Relaxed surfaces of NaBSi3O8 (P-1)

Miller indices refer to the conventional cell with roughly a = 7.4 Å, b = 7.2 Å, c = 6.8 Å, alpha = 106.9°, beta = 100.7°, gamma = 115.3°. A slab's termination, or an adsorbate's site, needn't be the most stable one. Unless it was free, the lattice is the bulk crystal's, which may come from another functional.

A (1-10) slab (4 B, 4 Na, 32 O and 12 Si atoms), relaxed in r2SCAN+rVV10 with the first 24 atoms held:
52
Lattice="6.798 0 0 -3.3495 6.9443 0 0 0 27.5973" pbc="T T F"
Si 2.901 3.711 11.464
O 5.294 0.48 11.598
B 0.011 3.864 11.847
O 3.716 5.066 11.76
O 1.461 3.853 12.148
Si -1.83 6.029 12.117
O 3.625 2.448 12.18
O -0.483 5.171 12.335
Si 5.028 1.751 12.573
O -0.551 2.776 12.659
O -2.13 6.786 13.549
Na 1.352 5.687 13.696
Na 1.367 2.162 13.902
O 4.849 1.064 14.049
O 3.27 5.073 14.938
Si -2.309 6.098 15.024
O 3.202 2.678 15.263
O 1.258 3.996 15.45
O -0.906 5.401 15.418
Si 4.549 1.821 15.48
O -0.997 2.784 15.838
B 2.708 3.985 15.751
O 0.774 0.425 15.999
Si -0.182 4.138 16.133
O 3.328 3.05 7.327
Na 3.235 5.131 7.653
O -1.52 5.857 8.618
O 1.8 1.348 8.718
Si 3.1 2.363 8.687
B 1.219 0.18 9.007
O 6.642 0.081 9.25
O 4.411 1.571 9.325
O 1.019 5.931 9.625
Si -0.511 5.476 9.843
Si 5.204 0.347 9.934
O 2.798 3.479 9.891
O -0.443 3.948 10.421
O -1.307 6.764 10.782
O 4.026 1.085 16.815
O 3.162 3.901 17.177
Si 0.864 0.558 17.663
O -0.079 4.371 17.707
Si 3.23 2.374 17.754
O 1.7 1.918 17.972
O 6.224 0.824 18.348
O -1.692 6.278 18.272
B 4.849 0.725 18.59
Si -0.381 5.487 18.91
O 0.919 6.502 18.879
O 4.239 1.993 18.979
Na -0.516 2.719 19.944
O -0.609 4.8 20.27

A (1-10) slab (4 B, 4 Na, 32 O and 12 Si atoms), relaxed in r2SCAN+rVV10:
52
Lattice="6.798 0 0 -3.3495 6.9443 0 0 0 26.8909" pbc="T T F"
O 0.349 4.089 7.6
Na 2.508 4.334 7.728
O 1.61 0.915 8.384
B -2.354 6.647 8.63
O -1.68 5.471 8.732
O 3.066 6.663 8.783
Si -0.199 4.642 8.935
O 4.125 1.208 9.119
Si 2.578 1.424 9.567
Si 5.113 0.063 9.694
O 2.564 3.059 9.749
O 0.894 5.676 9.663
O -0.402 3.628 10.218
O 2.015 0.519 10.858
O 5.447 0.575 11.22
Si 2.927 3.792 11.185
O 3.781 5.189 11.176
B 0.02 3.906 11.558
Si -1.774 6.124 11.738
O 3.775 2.614 11.94
O 1.506 3.996 11.887
O -0.511 5.201 12.045
Si 5.15 1.804 12.257
O -0.425 2.81 12.446
O -2.211 6.792 13.181
Na 1.501 2.141 13.45
Na 1.218 5.708 13.441
O 4.93 1.057 13.71
O 3.144 5.04 14.445
Si -2.431 6.045 14.634
O 3.23 2.648 14.846
O 1.213 3.853 15.004
O -1.056 5.235 14.951
Si 4.493 1.725 15.153
B 2.699 3.944 15.333
O 0.621 0.33 15.671
O -1.062 2.66 15.715
Si -0.208 4.057 15.706
O 4.053 0.386 16.033
O 3.121 4.222 16.673
O 0.155 4.791 17.142
Si 0.955 0.842 17.197
O 1.825 2.174 17.228
Si 0.141 6.425 17.323
O -1.406 6.641 17.772
Si 2.918 3.208 17.956
O -0.347 1.186 18.108
O 4.399 2.379 18.159
B 5.073 1.202 18.261
O 1.109 6.935 18.507
Na 0.211 3.516 19.163
O 2.37 3.76 19.291

A (1-10) slab (6 B, 6 Na, 48 O and 18 Si atoms), relaxed in r2SCAN+rVV10 with the first 30 atoms held:
78
Lattice="6.798 0 0 -3.3495 6.9443 0 0 0 33.0294" pbc="T T F"
O -2.13 6.786 13.195
Na 1.352 5.687 13.342
Na 1.367 2.162 13.549
O 4.849 1.064 13.696
O 3.27 5.073 14.585
Si -2.309 6.098 14.671
O 3.202 2.678 14.909
Si 4.549 1.821 15.127
O 1.258 3.996 15.096
O -0.906 5.401 15.065
B 2.708 3.985 15.398
O -0.997 2.784 15.485
O 0.774 0.425 15.646
Si -0.182 4.138 15.78
O 4.425 0.656 16.228
O 3.003 4.174 16.801
Si 0.812 0.692 17.25
O -0.144 4.405 17.383
O 1.627 2.046 17.545
B 4.72 0.844 17.632
O 6.17 0.834 17.933
Si 2.879 3.009 17.903
O -1.813 6.373 17.965
O 4.226 2.152 18.12
Si -0.41 5.676 18.358
O 0.809 6.701 18.445
O 2.579 3.766 19.334
Na -0.737 2.668 19.481
Na 2.726 6.087 19.687
O -0.59 4.989 19.834
O 0.331 4.07 7.574
Na 2.491 4.314 7.701
O 1.614 0.889 8.372
B -2.357 6.627 8.627
O -1.694 5.444 8.723
O 3.064 6.651 8.787
Si -0.21 4.618 8.914
O 4.126 1.194 9.119
Si 2.576 1.407 9.558
O 0.888 5.649 9.639
Si 5.104 0.039 9.688
O 2.556 3.046 9.725
O -0.408 3.604 10.195
O 2.019 0.489 10.841
O 5.418 0.525 11.228
Si 2.921 3.775 11.164
O 3.773 5.18 11.205
B 0.01 3.869 11.538
Si -1.755 6.105 11.742
O 3.764 2.597 11.905
O 1.5 3.952 11.877
O -0.504 5.162 12.041
Si 5.119 1.776 12.24
O -0.443 2.767 12.409
O 1.073 2.063 20.62
Si 2.309 3.054 20.789
O -2.216 6.612 20.988
O 3.663 2.232 21.125
O 5.928 0.877 21.153
Si -0.965 5.669 21.287
B 0.62 0.961 21.491
O 2.01 4.305 21.802
O 0.305 6.595 21.825
Si 4.507 1.055 21.865
O -1.389 4.341 22.188
O 1.038 1.226 22.834
O 4.872 1.784 23.305
Si 2.324 4.791 23.341
O 3.19 6.125 23.39
Si 4.852 3.423 23.472
O 3.302 3.636 23.911
Si 0.84 0.212 24.116
O 1.014 5.124 24.242
O -1.026 6.33 24.306
B -0.363 5.148 24.402
O -0.984 3.941 24.657
Na 4.937 0.516 25.329
O 0.299 0.76 25.455
